Relaxed structures: In0.5Al0.5As/AlAs on AlAs(110)

Each layer is strained to the substrate's lattice, and an alloy is one quasirandom cell.

Bulk In0.5Al0.5As, strained in its (110) plane (8 Al, 16 As and 8 In atoms), relaxed in r2SCAN+rVV10:
32
Lattice="8.0115 0 0 0 11.33 0 0 0 8.5162" pbc="T T T"
As 6.006 4.1 0.957
In 4.043 5.761 1.028
In 7.971 5.754 1.027
As 2.105 9.885 0.956
Al 4.041 11.3 1.034
In 7.972 11.319 1.027
As 2.003 4.216 1.067
As 5.898 9.769 1.066
As 4.008 1.15 3.192
In 2.043 2.812 3.232
In 5.97 2.821 3.231
As 7.912 7.169 3.191
In 2.043 8.595 3.231
Al 5.974 8.572 3.224
As -0.001 1.267 3.302
As 4.115 7.052 3.301
As 2.102 4.335 5.323
As 6.007 9.879 5.323
As 5.899 4.216 5.442
Al 4.04 5.741 5.352
In 7.971 5.756 5.358
As 2.004 9.998 5.442
Al 4.041 11.304 5.35
Al 7.976 11.303 5.351
As 7.91 1.383 7.331
As 4.008 7.165 7.334
In 2.044 2.811 7.416
Al 5.973 2.801 7.423
Al 2.039 8.578 7.422
Al 5.974 8.579 7.423
As 4.117 1.264 7.45
As -0.001 7.285 7.452

A superlattice of the two layers (48 Al, 64 As and 16 In atoms), relaxed in r2SCAN:
128
Lattice="8.0115 0 0 0 11.33 0 0 0 33.0555" pbc="T T T"
As 2.003 4.126 1.005
As 6.008 4.087 1.023
In 7.995 5.712 1.034
As 2.098 9.855 0.98
In 4.022 5.716 1.072
As 5.903 9.775 1.099
Al 4.022 11.299 1.062
In 7.985 11.32 1.072
As 4.005 1.115 3.234
In 2.045 2.787 3.227
As 7.918 7.142 3.194
Al 5.977 8.55 3.243
In 5.967 2.788 3.281
As 4.114 7.026 3.333
In 2.045 8.575 3.262
As 0.002 1.244 3.356
As 2.103 4.308 5.326
Al 4.036 5.72 5.387
In 7.969 5.73 5.371
As 6.008 9.843 5.352
Al 4.04 11.269 5.386
Al 7.976 11.272 5.397
As 5.894 4.195 5.481
As 2.003 9.965 5.48
As 7.909 1.355 7.375
In 2.045 2.785 7.428
As 4.006 7.135 7.377
As 4.12 1.237 7.477
Al 5.975 2.776 7.46
As -0.001 7.247 7.478
Al 2.035 8.546 7.46
Al 5.976 8.544 7.453
As 6.004 4.071 9.512
As 2.102 9.854 9.508
As 2.003 4.182 9.604
In 4.041 5.733 9.591
In 7.973 5.724 9.579
As 5.897 9.739 9.606
Al 4.038 11.269 9.571
In 7.97 11.29 9.588
As 4.008 1.113 11.727
As 7.913 7.146 11.744
In 2.044 2.779 11.773
In 5.97 2.787 11.781
Al 5.977 8.549 11.764
In 2.045 8.569 11.786
As 0 1.231 11.873
As 4.119 7.027 11.867
As 2.1 4.32 13.852
Al 4.04 5.727 13.93
In 7.97 5.74 13.918
As 6.01 9.837 13.87
Al 4.039 11.27 13.882
Al 7.977 11.276 13.931
As 5.902 4.195 13.979
As 2.003 9.951 14.012
As 4.109 1.3 15.929
As 7.91 1.336 15.944
In 2.019 2.826 15.965
Al 5.993 2.818 15.983
As 4.006 7.102 15.967
Al 2.022 8.535 16.002
Al 5.992 8.531 15.965
As 0 7.181 16.085
Al 4.019 0.002 17.998
Al 7.997 0 17.989
As 6.007 4.265 17.973
Al 4.021 5.707 17.993
Al 7.994 5.707 18.03
As 2.008 9.944 18.006
As 6.002 9.912 18
As 2.003 4.342 18.087
As 0 1.442 19.98
As 4.006 1.449 19.985
Al 2.002 2.862 20.026
Al 6.01 2.862 19.99
As 4.011 7.111 20.003
As 8.006 7.112 20.033
Al 2.003 8.522 20.004
Al 6.009 8.522 20.016
Al 0.001 0.033 21.993
Al 4.005 0.035 21.999
As 2.003 4.272 22.03
As 6.009 4.271 22.001
Al 0 5.688 22.022
Al 4.006 5.688 22.002
As 2.004 9.946 22.002
As 6.008 9.952 22.008
As 0 1.443 24.001
As 4.006 1.441 24.014
Al 2.004 2.857 24.027
Al 6.008 2.858 24.008
As 4.007 7.112 23.999
As 8.011 7.115 24.013
Al 2.004 8.529 24.005
Al 6.007 8.532 24.012
Al 4.007 0.029 26.024
Al 8.011 0.028 26.004
As 2.004 4.281 26.022
As 6.008 4.278 26.009
Al 4.007 5.696 26.001
Al 8.011 5.694 26.009
As 2.003 9.943 26.01
As 6.009 9.94 26.024
As -0.001 1.452 27.999
As 4.007 1.45 28.03
Al 2.003 2.864 28.023
Al 6.009 2.865 28.018
As 0 7.103 28.012
As 4.006 7.109 28.002
Al 2.002 8.522 28.01
Al 6.01 8.523 28.031
Al 0 0.028 29.993
Al 4.006 0.03 30.035
As 2.008 4.266 30.037
As 6.004 4.271 30.032
Al 0.001 5.682 30.011
Al 4.005 5.681 29.994
As 2.004 9.958 29.999
As 6.008 9.956 30.03
As 4.008 7.146 31.941
As 8.01 7.18 31.939
As 8.009 1.465 31.963
Al 2.023 2.817 32.022
Al 5.992 2.817 32.013
Al 2.017 8.537 31.991
Al 5.995 8.54 32.033
As 4.013 1.385 32.086
